Relaxed surfaces of Ga2GeTe (I-42d)

Miller indices refer to the conventional cell with roughly a = 6.0 Å, c = 11.9 Å. A slab's termination, or an adsorbate's site, needn't be the most stable one. Unless it was free, the lattice is the bulk crystal's, which may come from another functional.

A (110) slab (12 Ga, 6 Ge and 6 Te atoms), relaxed in r2SCAN:
24
Lattice="7.3066 0 0 -2.4413 6.8867 0 0 0 25.1772" pbc="T T F"
Ge -1.147 3.247 6.87
Te 3.676 0.049 7.238
Ga -0.986 5.534 7.712
Ga 3.987 2.704 7.888
Ga 0.021 2.811 9.044
Te 7.234 0.065 9.423
Ge 2.333 3.523 9.46
Ga 2.235 5.963 9.579
Ga 3.43 2.499 11.408
Ge 3.586 0.063 11.529
Te 6.007 3.488 11.46
Ga -1.174 6.215 11.741
Ga 2.479 6.215 13.436
Ge 7.239 0.063 13.648
Te 2.353 3.488 13.717
Ga -0.223 2.499 13.769
Ga -1.418 5.963 15.598
Ge 5.987 3.523 15.717
Te 3.581 0.065 15.754
Ga 3.674 2.811 16.133
Ga 0.333 2.704 17.29
Ga 2.667 5.534 17.465
Te 0.022 0.049 17.939
Ge 2.506 3.247 18.307

A (102) slab (20 Ga, 10 Ge and 10 Te atoms), relaxed in r2SCAN:
40
Lattice="5.9623 0 0 0 16.8713 0 0 0 23.0731" pbc="T T F"
Ge 3.258 6.385 6.925
Ge 3.119 10.635 6.88
Te 2.993 2.1 7.237
Te 2.945 14.75 7.205
Ga 2.104 8.51 7.585
Ga 1.902 4.543 7.729
Ga 1.692 12.352 7.86
Ga 1.594 16.848 7.978
Ga 4.301 10.732 9.06
Ga 4.037 6.392 9.305
Te 5.869 8.457 9.316
Ge 5.815 12.625 9.412
Ga 4.576 14.72 9.396
Te 5.836 4.221 9.47
Ga 4.338 1.948 9.643
Ge 5.759 16.848 9.555
Ga 1.362 0.16 11.46
Ga 1.674 4.22 11.537
Ge 2.877 6.349 11.474
Te 2.872 10.559 11.505
Ga 1.082 12.655 11.537
Ge 2.877 2.091 11.599
Ga 1.362 8.279 11.613
Te 2.872 14.752 11.568
Ga 4.338 6.491 13.43
Ge 5.759 8.462 13.518
Te 5.836 4.218 13.603
Ga 4.576 10.59 13.677
Ge 5.815 12.686 13.661
Ga 4.037 2.048 13.768
Te 5.869 16.853 13.757
Ga 4.301 14.579 14.013
Ga 1.594 8.462 15.095
Ga 1.692 12.959 15.213
Ga 1.902 3.896 15.344
Ga 2.104 16.801 15.488
Te 2.993 6.339 15.836
Te 2.945 10.561 15.868
Ge 3.258 2.054 16.148
Ge 3.119 14.676 16.193

A (101) slab (12 Ga, 6 Ge and 6 Te atoms), relaxed in r2SCAN with the first 10 atoms held:
24
Lattice="5.9623 0 0 -2.9811 6.6707 0 0 0 29.3559" pbc="T T F"
Ga -1.491 4.794 11.558
Te 0 2.674 12.464
Ga 4.205 0.673 13.13
Te 2.981 5.343 13.797
Ga 1.491 3.223 14.703
Ge 2.981 1.342 15.131
Ga -1.224 6.012 15.797
Ge 0 4.011 16.464
Ga 4.472 2.129 16.892
Te 0 0.009 17.798
Te 0.158 5.299 7.077
Te 0.105 1.272 8.333
Ga -1.188 3.585 8.381
Ga 1.497 5.959 9.251
Ge 2.9 4.022 9.845
Ga 1.742 1.93 10.373
Ge 0.04 6.647 11.117
Ga 1.227 4.699 18.445
Te 2.987 2.654 19.222
Ga 1.37 0.558 20.09
Ge -0.102 5.291 20.455
Ga -0.899 3.014 20.952
Ga 1.597 6.512 21.621
Ge 0.339 1.35 22.27

A (211) slab (16 Ga, 8 Ge and 8 Te atoms), relaxed in r2SCAN with the first 13 atoms held:
32
Lattice="7.3066 0 0 0.0086 11.1572 0 0 0 24.1109" pbc="T T F"
Ga 0.115 6.959 10.174
Te 1.221 2.391 10.383
Ga 5.984 3.26 10.941
Te 0.009 9.564 11.033
Ga 4.772 10.575 11.242
Ge 6.095 5.58 11.684
Ga 3.769 6.305 11.776
Ge 4.874 1.595 12.335
Ga 2.548 2.178 12.776
Te 3.662 8.768 12.985
Ga 1.118 9.636 13.543
Te 2.441 4.783 13.636
Ga 7.204 5.794 13.844
Ge 7.157 10.453 6.948
Te 6.354 7.841 7.703
Ga 5.233 0.446 7.983
Te 5.11 3.146 8.267
Ga 3.928 8.145 8.642
Ga 1.118 11.031 9.049
Ge 3.479 10.444 9.129
Ga 2.865 4.106 9.195
Ge 2.488 6.447 9.65
Ge 1.235 0.829 14.373
Ga 6.198 1.563 14.426
Ge 7.18 8.013 14.941
Te 6.299 3.974 15.639
Ga 4.775 8.459 15.59
Ga 2.937 1.844 15.935
Ga 3.679 4.458 16.117
Te 4.927 0.049 16.354
Ga 1.699 7.412 16.394
Ge 3.787 6.764 17.348
